Relaxed structures from a DFT study of the gas-phase abstraction Rh(C2H4)2(acac) + H → Rh(CH3C(O)CHC(CH2)O)(C2H4)2 + H2; acac: acetylacetonate

They can include metastable forms and fragments. Learned potentials proposed many of the starting structures.

The reactants' complex (9 C, 16 H, 2 O and 1 Rh atoms, doublet), relaxed in ωB97X-D3(BJ):
28
pbc="F F F"
Rh -0.384 -0.537 -0.791
C 0.168 -2.345 -1.752
H 1.259 -2.415 -1.727
H -0.278 -2.413 -2.75
C -0.578 -2.714 -0.621
H -1.619 -3.034 -0.708
H -0.063 -2.991 0.303
C -2.314 -0.513 -1.657
H -2.963 -0.014 -0.931
H -2.633 -1.508 -1.978
C -1.469 0.245 -2.476
H -1.452 1.335 -2.388
H -1.118 -0.155 -3.43
C -0.824 3.032 1.702
H -1.813 2.822 2.138
H -0.178 3.486 2.466
H -0.974 3.747 0.878
C -0.253 1.749 1.14
O -0.963 1.193 0.251
C 0.98 1.278 1.638
H 1.465 1.884 2.403
C 1.62 0.078 1.288
C 2.905 -0.299 1.991
H 3.698 -0.431 1.239
H 2.766 -1.269 2.493
H 3.219 0.451 2.728
O 1.233 -0.775 0.425
H 0.561 0.114 -1.873
